Relaxed surfaces of CuPd7O12 (P2/m)

Miller indices refer to the conventional cell with roughly a = 6.1 Å, b = 3.0 Å, c = 12.6 Å, beta = 107.4°. A slab's termination, or an adsorbate's site, needn't be the most stable one. Unless it was free, the lattice is the bulk crystal's, which may come from another functional.

A (100) slab (2 Cu, 24 O and 14 Pd atoms, net moment 2.1 μB), relaxed in r2SCAN with the first 16 atoms held:
40
Lattice="3.0733 0 0 0 12.5153 0 0 0 24.2659" pbc="T T F"
Pd 1.537 0.929 10.291
Pd 0 4.021 10.313
Pd 1.537 7.187 10.291
Pd 0 10.352 10.269
O 1.537 5.044 11.205
O 0 8.113 11.226
O 1.537 11.377 11.159
O 0 1.828 11.296
O 0 10.052 12.97
O 0 3.684 13.077
Cu 0 1.858 13.206
Pd 1.537 4.937 13.222
Pd 0 8.116 13.206
Pd 1.537 11.294 13.19
O 0 0.031 13.334
O 0 6.179 13.442
O 0 1.878 6.996
O 0 4.46 6.997
O 0 8.293 6.978
O 0 10.879 6.985
Pd 1.537 3.18 7.214
Pd 1.537 9.579 7.198
Pd 0 6.38 7.372
Cu 0 0.125 7.454
O 0 0.015 9.318
O 0 6.241 9.329
O 1.537 3.015 9.402
O 1.537 9.352 9.365
O 0 1.927 15.053
O 0 8.217 15.142
O 1.537 4.82 15.304
O 1.537 11.129 15.254
Pd 1.537 2.783 16.079
Pd 0 5.985 16.115
Pd 1.537 9.095 16.108
Pd 0 12.265 16.084
O 1.537 0.837 16.855
O 1.537 7.084 16.865
O 0 3.524 17.082
O 0 9.913 17.068

A (101) slab (3 Cu, 36 O and 21 Pd atoms, net moment 0.5 μB), relaxed in r2SCAN with the first 23 atoms held:
60
Lattice="3.0733 0 0 0 15.5105 0 0 0 28.1402" pbc="T T F"
O 0 1.644 11.557
O 1.537 11.964 11.592
O 0 6.545 11.844
Cu 0 0 12.363
Pd 1.537 7.755 12.363
O 0 8.965 12.882
O 1.537 3.546 13.134
O 0 13.866 13.168
Pd 1.537 12.651 13.505
Pd 0 4.83 13.573
O 0 11.418 13.768
O 1.537 6.113 14.016
O 0 0.745 14.121
Pd 1.537 1.956 14.715
Pd 0 9.712 14.715
O 0 3.167 15.308
O 1.537 13.31 15.414
O 0 8.005 15.662
Pd 1.537 6.772 15.924
Pd 0 14.593 15.857
O 1.537 0.367 16.296
O 0 5.557 16.261
O 0 10.458 16.548
O 0 2.1 7.446
O 0 9.488 7.69
Pd 1.537 3.393 7.86
O 0 4.645 8.196
Pd 1.537 8.378 8.338
O 1.537 15.047 8.478
Cu 0 10.986 8.632
O 0 7.309 8.921
Pd 0 0.736 8.985
O 0 12.694 9.083
O 1.537 1.965 9.485
Pd 0 5.666 9.936
Pd 1.537 13.601 9.969
O 0 14.788 10.607
O 1.537 9.309 10.881
O 0 4.063 11.007
Pd 0 10.605 11.21
Pd 1.537 2.836 11.276
Cu 0 3.909 17.001
Pd 1.537 11.667 17.063
O 0 12.906 17.589
O 0 2.227 17.682
O 1.537 7.433 17.85
Pd 1.537 1.115 18.265
Pd 0 8.729 18.333
O 0 4.733 18.67
O 1.537 10.037 18.751
O 0 0.021 18.962
Pd 1.537 5.94 19.313
Pd 0 13.643 19.404
O 0 7.023 19.958
O 1.537 2.05 20.059
Pd 0 3.309 20.355
O 0 12.053 20.501
Pd 1.537 10.765 20.672
O 1.537 4.567 20.791
O 0 9.648 21.12
